Relaxed structures: AlAs/In0.0625Ga0.9375As0.8125P0.1875 on GaAs(001)

Each layer is strained to the substrate's lattice, and an alloy is one quasirandom cell.

A superlattice of the two layers (Al24As44Ga22In2P4), relaxed in r2SCAN:
96
Lattice="7.9917 0 0 0 7.9917 0 0 0 33.9084" pbc="T T T"
Al 0.001 3.994 0.732
Al 4.007 7.984 0.712
Al 7.98 7.989 0.71
Al 3.995 3.999 0.768
As 1.997 7.988 2.121
As 5.994 7.988 2.142
As 1.989 3.996 2.159
As 6.003 3.996 2.16
Al 1.996 1.988 3.556
Al 5.995 1.993 3.563
Al 1.994 6 3.559
Al 5.996 5.996 3.566
As 0.001 1.994 4.976
As 3.993 1.995 4.974
As 0.001 5.996 4.98
As 3.993 5.995 4.976
Al 3.994 -0.001 6.392
Al 7.991 0 6.391
Al 0 3.994 6.391
Al 3.994 3.995 6.392
As 1.994 0 7.804
As 5.995 0 7.804
As 1.996 3.995 7.81
As 5.994 3.995 7.81
Al 1.993 1.994 9.221
Al 5.996 1.993 9.223
Al 1.992 5.997 9.221
Al 5.997 5.998 9.222
As 0 1.993 10.646
As 3.993 1.985 10.628
As 0 5.998 10.646
As 3.993 6.008 10.627
Al 3.995 3.996 12.013
Al 0.004 0 12.074
Al 3.99 0 12.066
Al 7.99 3.995 12.056
As 2.021 3.996 13.44
As 5.968 3.996 13.441
As 2 0.001 13.505
As 5.989 0 13.483
Al 2.018 2.03 14.891
Al 5.972 2.016 14.877
Al 2.018 5.963 14.89
Al 5.972 5.976 14.875
As 7.984 2.106 16.24
As 7.984 5.887 16.237
As 4.002 2.007 16.335
As 4.002 5.985 16.333
In 0.009 -0.001 17.728
Ga 3.994 -0.001 17.748
Ga 4.043 3.997 17.776
Ga 7.943 3.997 17.772
As 1.998 3.998 19.149
As 5.909 -0.001 19.229
P 5.993 3.998 19.152
As 2.088 7.991 19.254
Ga 5.983 2.058 20.545
Ga 2.014 2.031 20.602
Ga 5.978 5.936 20.552
Ga 2.018 5.961 20.609
As 4.016 2.028 21.994
As 7.976 2.016 21.971
As 4.016 5.967 22.014
As 7.976 5.978 21.973
Ga 4.006 0.012 23.385
Ga 7.984 0.001 23.367
Ga 4.047 3.987 23.43
Ga 7.944 3.997 23.413
As 1.99 0.013 24.798
As 6.003 0.01 24.798
As 2.005 3.991 24.767
P 5.99 3.989 24.776
Ga 5.984 5.936 26.13
Ga 1.966 2.031 26.213
Ga 6.02 2.061 26.166
Ga 2.013 5.971 26.177
P 7.973 2.109 27.512
As 7.978 5.888 27.519
As 4.01 2.013 27.591
As 4.015 5.978 27.593
In 7.979 0.045 28.949
Ga 4.009 0.002 28.99
Ga 4.042 3.992 29.033
Ga 7.946 3.95 28.993
As 1.99 3.983 30.388
P 6.001 3.984 30.393
As 2.08 0.003 30.462
As 5.912 0.004 30.483
Ga 2.018 2.013 31.838
Ga 5.977 2.06 31.804
Ga 5.988 5.926 31.788
Ga 2.006 5.969 31.82
As 7.984 2.006 33.217
As 4.005 5.961 33.234
As 7.984 5.981 33.214
As 4.007 2.025 33.256
